Relaxed surfaces of KAc3P2Te2 (R-3m)

Miller indices refer to the conventional cell with roughly a = 4.6 Å, c = 46.7 Å. A slab's termination, or an adsorbate's site, needn't be the most stable one. Unless it was free, the lattice is the bulk crystal's, which may come from another functional.

A (0001) slab (6 Ac, 2 K, 4 P and 4 Te atoms), relaxed in r2SCAN+rVV10:
16
Lattice="4.58 0 0 0 7.9329 0 0 0 31.3775" pbc="T T F"
K 0 7.913 8.267
Te 2.29 1.368 10.16
Te 0 5.244 10.167
Ac 2.29 6.594 12.117
Ac 0 2.659 12.151
P 0 0.001 13.912
P 2.29 3.965 13.916
Ac 2.29 1.322 15.689
Ac 0 5.289 15.689
P 0 2.643 17.466
P 2.29 6.612 17.462
Ac 0 7.918 19.226
Ac 2.29 3.983 19.261
Te 2.29 1.276 21.217
Te 0 5.333 21.21
K 0 2.664 23.11

A (01-18) slab (12 Ac, 4 K, 8 P and 8 Te atoms), relaxed in r2SCAN+rVV10 with the first 16 atoms held:
32
Lattice="4.58 0 0 0 18.8291 0 0 0 26.0289" pbc="T T F"
Ac 2.29 7.154 11.181
Te 0 9.52 11.19
P 0 4.94 11.276
Ac 2.29 2.73 11.374
K 2.29 12.145 11.374
P 0 0.52 11.471
Te 0 14.769 11.558
Ac 2.29 17.135 11.566
Ac 0 4.926 14.463
Te 2.29 7.292 14.471
P 2.29 2.712 14.558
Ac 0 0.502 14.655
K 0 9.917 14.655
Te 2.29 12.541 14.839
Ac 0 14.907 14.847
P 2.29 17.121 14.753
Te 2.29 11.616 7.654
Ac 0 9.341 7.971
K 0 14.301 7.981
P 2.29 7.067 8.134
Ac 0 4.935 8.228
Te 2.29 17.081 8.19
P 2.29 2.722 8.327
Ac 0 0.612 8.392
Ac 2.29 2.62 17.637
P 0 0.511 17.702
Te 0 4.98 17.839
Ac 2.29 17.126 17.801
P 0 14.994 17.894
K 2.29 7.76 18.048
Ac 2.29 12.72 18.058
Te 0 10.445 18.375

A (0001) slab (12 Ac, 4 K, 8 P and 8 Te atoms), relaxed in r2SCAN+rVV10 with the first 18 atoms held:
32
Lattice="4.58 0 0 0 7.9329 0 0 0 46.9549" pbc="T T F"
Ac 2.29 1.322 15.689
Ac 0 5.289 15.689
P 0 2.644 17.462
P 2.29 6.611 17.462
Ac 0 0 19.241
Ac 2.29 3.966 19.241
Te 2.29 1.322 21.202
Te 0 5.289 21.202
K 0 2.644 23.477
K 2.29 6.611 23.477
Te 0 0 25.752
Te 2.29 3.966 25.752
Ac 2.29 1.322 27.714
Ac 0 5.289 27.714
P 0 2.644 29.493
P 2.29 6.611 29.493
Ac 0 0 31.266
Ac 2.29 3.966 31.266
K 0 7.913 8.267
Te 2.29 1.368 10.16
Te 0 5.244 10.167
Ac 2.29 6.594 12.117
Ac 0 2.659 12.151
P 0 0.001 13.912
P 2.29 3.965 13.916
P 2.29 1.321 33.043
P 0 5.29 33.039
Ac 0 2.661 34.838
Ac 2.29 6.596 34.804
Te 2.29 4.011 36.788
Te 0 7.887 36.795
K 2.29 1.342 38.688
